Relaxed structures: Pm-3m ZrRh3(100) on Fm-3m TiN(100)

5 cells of ZrRh3(100) on 9 of TiN(100), with [02-1] along [011]; the film is strained by +2.4% and +2.4% in the plane and −2.3% along its normal. The learned potential PET-MAD placed the film on the substrate, for up to three pairs of terminations. DFT then relaxed up to 6 Å on each side of the interface, with the rest of the substrate held and the rest of the film rigid, and the same atoms of each slab alone.

The interface (54 N, 45 Rh, 54 Ti and 15 Zr atoms), relaxed in r2SCAN+rVV10:
168
Lattice="8.9787 0 0 0 8.9787 0 0 0 35.84" pbc="T T F"
N 0.001 0 6.789
N 2.994 0 6.789
N 5.987 0 6.789
N 0.001 2.993 6.789
N 2.994 2.993 6.789
N 5.987 2.993 6.789
N 0.001 5.985 6.789
N 2.994 5.985 6.789
N 5.987 5.985 6.789
Ti 1.496 1.494 6.971
Ti 4.489 1.494 6.971
Ti 7.482 1.494 6.971
Ti 1.496 4.487 6.971
Ti 4.489 4.487 6.971
Ti 7.482 4.487 6.971
Ti 1.496 7.48 6.971
Ti 4.489 7.48 6.971
Ti 7.482 7.48 6.971
N 1.496 1.495 8.952
N 4.489 1.495 8.952
N 7.482 1.495 8.952
Ti 2.991 2.991 8.972
Ti 5.984 2.991 8.972
Ti 8.976 2.991 8.972
N 1.496 4.488 8.952
N 4.489 4.488 8.952
N 7.482 4.488 8.952
Ti 2.991 5.984 8.972
Ti 5.984 5.984 8.972
Ti 8.976 5.984 8.972
N 1.496 7.481 8.952
N 4.489 7.481 8.952
N 7.482 7.481 8.952
Ti 2.991 8.977 8.972
Ti 5.984 8.977 8.972
Ti 8.976 8.977 8.972
Ti 1.494 1.496 11.052
Ti 4.487 1.496 11.052
Ti 7.48 1.496 11.052
N -0.001 2.992 11.082
N 2.992 2.992 11.082
N 5.985 2.992 11.082
Ti 1.494 4.489 11.052
Ti 4.487 4.489 11.052
Ti 7.48 4.489 11.052
N -0.001 5.984 11.082
N 2.992 5.984 11.082
N 5.985 5.984 11.082
Ti 1.494 7.482 11.052
Ti 4.487 7.482 11.052
Ti 7.48 7.482 11.052
N -0.001 8.977 11.082
N 2.992 8.977 11.082
N 5.985 8.977 11.082
N 4.491 1.496 13.14
N 4.491 7.478 13.145
N 1.493 1.494 13.164
N 7.483 1.497 13.163
Ti 2.994 2.983 13.175
Ti 5.976 2.993 13.177
Ti 8.976 2.994 13.178
N 1.498 4.487 13.174
N 4.491 4.488 13.158
N 7.485 4.487 13.172
Ti 0.002 5.984 13.175
Ti 3.005 5.98 13.183
Ti 5.992 5.992 13.184
N 1.498 7.478 13.166
N 7.488 7.482 13.166
Ti 0.002 8.976 13.186
Ti 3.004 8.977 13.17
Ti 5.98 8.976 13.172
Ti 4.466 1.491 15.245
Ti 4.487 4.482 15.245
Ti 4.509 7.498 15.239
N 6 0.007 15.301
Ti 1.491 1.487 15.256
Ti 7.47 1.518 15.261
N 2.991 2.983 15.322
N 5.977 3.003 15.313
N 8.968 2.983 15.348
Ti 1.482 4.455 15.275
Ti 7.499 4.507 15.272
N 0.021 5.985 15.339
N 3.01 5.971 15.322
N 5.994 5.992 15.323
Ti 1.522 7.459 15.262
Ti 7.515 7.483 15.264
N 0.006 8.977 15.318
N 2.995 8.966 15.309
N 4.482 1.477 17.272
N 4.53 7.487 17.307
Ti 5.981 0.066 17.435
N 1.47 1.468 17.4
N 7.451 1.512 17.397
Ti 5.901 3.063 17.421
N 1.508 4.453 17.367
N 4.488 4.488 17.415
N 7.484 4.511 17.357
Ti 3.069 5.934 17.412
Ti 6.037 6.069 17.423
N 1.538 7.467 17.391
N 7.517 7.497 17.399
Ti 0.02 8.967 17.395
Ti 2.934 2.889 17.482
Ti 8.897 2.981 17.49
Ti 0.082 5.972 17.484
Ti 3.051 8.901 17.476
Rh 1.331 4.146 19.436
Rh 7.497 4.845 19.415
Rh 0.503 1.328 19.511
Rh 6.753 2.1 19.481
Rh 2.022 6.929 19.457
Rh 8.238 7.615 19.463
Rh 4.756 5.842 19.582
Rh 3.997 3.161 19.664
Rh 3.073 0.512 19.791
Rh 5.669 8.534 19.768
Zr 8.473 3.154 21.403
Rh 5.834 4.049 21.449
Rh 0.321 5.846 21.39
Rh 7.593 0.429 21.477
Zr 4.928 1.415 21.541
Rh 2.166 2.354 21.49
Zr 2.998 4.975 21.481
Zr 6.654 6.67 21.483
Rh 3.89 7.596 21.488
Zr 1.2 8.519 21.517
Rh 3.052 0.471 23.353
Rh 0.366 1.368 23.366
Rh 6.683 2.26 23.384
Rh 3.97 3.177 23.381
Rh 1.25 4.069 23.378
Rh 7.561 4.94 23.384
Rh 4.851 5.836 23.365
Rh 2.133 6.739 23.384
Rh 8.431 7.625 23.395
Rh 5.751 8.525 23.364
Rh 7.547 0.458 25.288
Zr 4.851 1.358 25.268
Rh 2.16 2.254 25.288
Zr 8.443 3.154 25.268
Rh 5.751 4.049 25.288
Zr 3.056 4.949 25.268
Rh 0.364 5.845 25.288
Zr 6.647 6.745 25.268
Rh 3.955 7.641 25.288
Zr 1.26 8.541 25.268
Rh 3.059 0.458 27.215
Rh 0.363 1.356 27.214
Rh 6.65 2.254 27.215
Rh 3.954 3.152 27.214
Rh 1.263 4.05 27.215
Rh 7.546 4.947 27.214
Rh 4.854 5.846 27.215
Rh 2.159 6.743 27.214
Rh 8.446 7.641 27.215
Rh 5.75 8.539 27.214
Zr 4.854 1.357 28.996
Zr 8.446 3.152 28.996
Zr 3.059 4.948 28.996
Zr 6.65 6.744 28.996
Zr 1.263 8.54 28.996
Rh 7.548 0.457 29.072
Rh 2.161 2.253 29.072
Rh 5.752 4.048 29.072
Rh 0.365 5.844 29.072
Rh 3.956 7.64 29.072

The strained slab of Pm-3m ZrRh3(100) alone (45 Rh and 15 Zr atoms), relaxed in r2SCAN+rVV10:
60
Lattice="8.9787 0 0 0 8.9787 0 0 0 22.4" pbc="T T F"
Rh 3.09 0.447 6.481
Rh 0.396 1.346 6.481
Rh 6.681 2.243 6.481
Rh 3.987 3.142 6.481
Rh 1.294 4.039 6.481
Rh 7.579 4.937 6.481
Rh 4.886 5.834 6.481
Rh 2.192 6.733 6.481
Rh 8.477 7.63 6.481
Rh 5.783 8.529 6.481
Zr 4.885 1.346 8.244
Zr 8.477 3.141 8.244
Zr 3.09 4.937 8.244
Zr 6.681 6.733 8.244
Zr 1.294 8.529 8.244
Rh 7.579 0.448 8.325
Rh 2.192 2.243 8.325
Rh 5.783 4.039 8.325
Rh 0.396 5.835 8.325
Rh 3.987 7.631 8.325
Rh 3.09 0.447 10.193
Rh 0.396 1.346 10.193
Rh 6.681 2.243 10.193
Rh 3.987 3.142 10.193
Rh 1.294 4.039 10.193
Rh 7.579 4.937 10.193
Rh 4.885 5.835 10.193
Rh 2.192 6.733 10.193
Rh 8.477 7.63 10.193
Rh 5.783 8.529 10.193
Rh 7.58 0.447 12.104
Zr 4.884 1.347 12.084
Rh 2.193 2.243 12.104
Zr 8.476 3.143 12.084
Rh 5.784 4.038 12.104
Zr 3.088 4.939 12.084
Rh 0.397 5.834 12.104
Zr 6.68 6.734 12.084
Rh 3.988 7.63 12.104
Zr 1.293 8.53 12.084
Rh 3.091 0.447 14.031
Rh 0.396 1.345 14.03
Rh 6.683 2.243 14.031
Rh 3.987 3.141 14.03
Rh 1.296 4.039 14.031
Rh 7.579 4.936 14.03
Rh 4.887 5.835 14.031
Rh 2.191 6.732 14.03
Rh 8.479 7.63 14.031
Rh 5.783 8.528 14.03
Zr 4.887 1.346 15.812
Zr 8.479 3.142 15.812
Zr 3.091 4.937 15.812
Zr 6.683 6.733 15.812
Zr 1.296 8.529 15.812
Rh 7.581 0.446 15.888
Rh 2.193 2.242 15.888
Rh 5.785 4.037 15.888
Rh 0.398 5.833 15.888
Rh 3.989 7.629 15.888

The interface (54 N, 45 Rh, 54 Ti and 15 Zr atoms), relaxed in r2SCAN+rVV10:
168
Lattice="8.9787 0 0 0 8.9787 0 0 0 35.84" pbc="T T F"
N 0.001 0 6.755
N 2.994 0 6.755
N 5.987 0 6.755
N 0.001 2.993 6.755
N 2.994 2.993 6.755
N 5.987 2.993 6.755
N 0.001 5.985 6.755
N 2.994 5.985 6.755
N 5.987 5.985 6.755
Ti 1.496 1.494 6.937
Ti 4.489 1.494 6.937
Ti 7.482 1.494 6.937
Ti 1.496 4.487 6.937
Ti 4.489 4.487 6.937
Ti 7.482 4.487 6.937
Ti 1.496 7.48 6.937
Ti 4.489 7.48 6.937
Ti 7.482 7.48 6.937
N 1.496 1.495 8.918
N 4.489 1.495 8.918
N 7.482 1.495 8.918
Ti 2.991 2.991 8.938
Ti 5.984 2.991 8.938
Ti 8.976 2.991 8.938
N 1.496 4.488 8.918
N 4.489 4.488 8.918
N 7.482 4.488 8.918
Ti 2.991 5.984 8.938
Ti 5.984 5.984 8.938
Ti 8.976 5.984 8.938
N 1.496 7.481 8.918
N 4.489 7.481 8.918
N 7.482 7.481 8.918
Ti 2.991 8.977 8.938
Ti 5.984 8.977 8.938
Ti 8.976 8.977 8.938
Ti 1.494 1.496 11.018
Ti 4.487 1.496 11.018
Ti 7.48 1.496 11.018
N -0.001 2.992 11.048
N 2.992 2.992 11.048
N 5.985 2.992 11.048
Ti 1.494 4.489 11.018
Ti 4.487 4.489 11.018
Ti 7.48 4.489 11.018
N -0.001 5.984 11.048
N 2.992 5.984 11.048
N 5.985 5.984 11.048
Ti 1.494 7.482 11.018
Ti 4.487 7.482 11.018
Ti 7.48 7.482 11.018
N -0.001 8.977 11.048
N 2.992 8.977 11.048
N 5.985 8.977 11.048
N 1.495 1.496 13.12
N 4.487 1.494 13.13
N 7.48 1.49 13.118
Ti 8.976 2.989 13.107
N 1.489 4.488 13.124
N 4.483 4.483 13.129
N 7.476 4.483 13.123
Ti 2.991 5.987 13.148
Ti 5.972 5.985 13.149
N 1.49 7.48 13.131
N 4.483 7.477 13.118
N 7.48 7.476 13.128
Ti 2.995 8.973 13.146
Ti 5.979 8.964 13.147
Ti 0.003 0.007 13.157
Ti 2.978 2.997 13.157
Ti 5.989 2.98 13.156
Ti 8.964 5.974 13.156
Ti 4.488 1.446 15.214
Ti 7.535 1.495 15.219
Ti 1.485 1.553 15.225
N 2.997 3.011 15.25
N 5.966 2.96 15.24
Ti 7.482 4.425 15.229
Ti 1.425 4.475 15.236
Ti 4.469 4.52 15.214
N 8.945 5.992 15.249
Ti 1.53 7.481 15.217
Ti 4.478 7.471 15.215
Ti 7.433 7.462 15.213
N 0.018 8.961 15.242
N 2.98 0.008 15.266
N 8.97 2.985 15.255
N 2.966 5.971 15.271
N 5.98 5.96 15.27
N 5.994 8.972 15.265
Ti 0.093 0.039 17.221
Ti 6.017 2.875 17.217
Ti 2.963 3.072 17.237
Ti 8.872 5.965 17.233
Ti 3.043 0.021 17.3
Ti 5.905 5.926 17.311
Ti 2.939 6.034 17.312
Ti 6.011 8.899 17.299
N 7.537 1.414 17.394
N 4.501 1.494 17.379
N 1.558 1.556 17.411
N 7.398 4.405 17.397
N 4.462 4.463 17.404
N 1.407 4.553 17.413
N 1.471 7.496 17.383
N 4.474 7.466 17.426
N 7.481 7.46 17.407
Ti 8.957 2.981 17.779
Rh 5.046 1.369 19.405
Rh 3.808 4.558 19.439
Rh 7.327 6.785 19.436
Rh 1.56 8.031 19.413
Zr 4.446 7.452 19.738
Zr 7.799 0.458 19.806
Zr 2.382 1.796 19.796
Zr 6.446 4.071 19.818
Zr 1.098 5.379 19.806
Rh 8.918 2.94 20.129
Rh 3.519 0.201 21.551
Rh 0.827 0.976 21.606
Rh 6.958 2.039 21.593
Rh 4.426 2.932 21.586
Rh 1.9 3.815 21.612
Rh 8.034 4.897 21.6
Rh 5.346 5.683 21.562
Rh 2.694 6.511 21.551
Rh 8.932 7.421 21.582
Rh 6.19 8.336 21.565
Rh 8.919 2.932 23.447
Zr 7.997 0.233 23.526
Rh 5.302 1.141 23.526
Zr 2.643 2.003 23.528
Zr 6.226 3.857 23.52
Rh 3.568 4.719 23.531
Zr 0.873 5.631 23.523
Rh 7.136 6.552 23.531
Zr 4.429 7.423 23.524
Rh 1.735 8.288 23.526
Rh 3.535 0.238 25.412
Rh 0.842 1.135 25.412
Rh 7.127 2.034 25.412
Rh 4.433 2.931 25.412
Rh 1.74 3.83 25.412
Rh 8.025 4.726 25.412
Rh 5.331 5.626 25.412
Rh 2.638 6.522 25.412
Rh 8.923 7.421 25.412
Rh 6.229 8.318 25.412
Zr 8.026 0.24 27.321
Zr 2.639 2.036 27.321
Zr 6.23 3.832 27.321
Zr 0.843 5.628 27.321
Zr 4.435 7.423 27.321
Rh 5.331 1.135 27.351
Rh 8.923 2.931 27.351
Rh 3.535 4.726 27.351
Rh 7.127 6.522 27.351
Rh 1.74 8.318 27.351
Rh 3.535 0.237 29.103
Rh 0.847 1.131 29.103
Rh 7.126 2.033 29.103
Rh 4.439 2.926 29.103
Rh 1.739 3.828 29.103
Rh 8.03 4.722 29.103
Rh 5.33 5.624 29.103
Rh 2.643 6.518 29.103
Rh 8.922 7.42 29.103
Rh 6.234 8.313 29.103

The strained slab of Pm-3m ZrRh3(100) alone (45 Rh and 15 Zr atoms), relaxed in r2SCAN+rVV10:
60
Lattice="8.9787 0 0 0 8.9787 0 0 0 22.4" pbc="T T F"
Rh 5.287 1.08 6.524
Rh 8.879 2.876 6.524
Rh 3.492 4.671 6.524
Rh 7.083 6.467 6.524
Rh 1.696 8.263 6.524
Zr 7.981 0.182 6.568
Zr 2.594 1.978 6.568
Zr 6.185 3.774 6.568
Zr 0.798 5.57 6.568
Zr 4.389 7.365 6.568
Rh 3.492 0.182 8.361
Rh 0.798 1.08 8.361
Rh 7.083 1.978 8.361
Rh 4.389 2.876 8.361
Rh 1.696 3.774 8.361
Rh 7.981 4.672 8.361
Rh 5.287 5.569 8.361
Rh 2.594 6.467 8.361
Rh 8.879 7.365 8.361
Rh 6.185 8.263 8.361
Zr 7.981 0.183 10.283
Rh 5.287 1.08 10.324
Zr 2.593 1.978 10.283
Rh 8.879 2.876 10.324
Zr 6.185 3.774 10.283
Rh 3.492 4.671 10.324
Zr 0.798 5.57 10.283
Rh 7.083 6.467 10.324
Zr 4.389 7.365 10.283
Rh 1.696 8.263 10.324
Rh 3.491 0.183 12.196
Rh 0.798 1.08 12.195
Rh 7.083 1.979 12.196
Rh 4.389 2.875 12.195
Rh 1.696 3.775 12.196
Rh 7.981 4.671 12.195
Rh 5.287 5.57 12.196
Rh 2.594 6.467 12.195
Rh 8.879 7.366 12.196
Rh 6.185 8.263 12.195
Zr 7.982 0.185 14.105
Rh 5.287 1.079 14.135
Zr 2.595 1.981 14.105
Rh 8.879 2.875 14.135
Zr 6.186 3.776 14.105
Rh 3.491 4.671 14.135
Zr 0.799 5.572 14.105
Rh 7.083 6.467 14.135
Zr 4.391 7.368 14.105
Rh 1.696 8.262 14.135
Rh 3.491 0.181 15.887
Rh 0.803 1.075 15.887
Rh 7.082 1.977 15.887
Rh 4.394 2.871 15.887
Rh 1.695 3.773 15.887
Rh 7.986 4.667 15.887
Rh 5.286 5.569 15.887
Rh 2.599 6.462 15.887
Rh 8.878 7.364 15.887
Rh 6.19 8.258 15.887
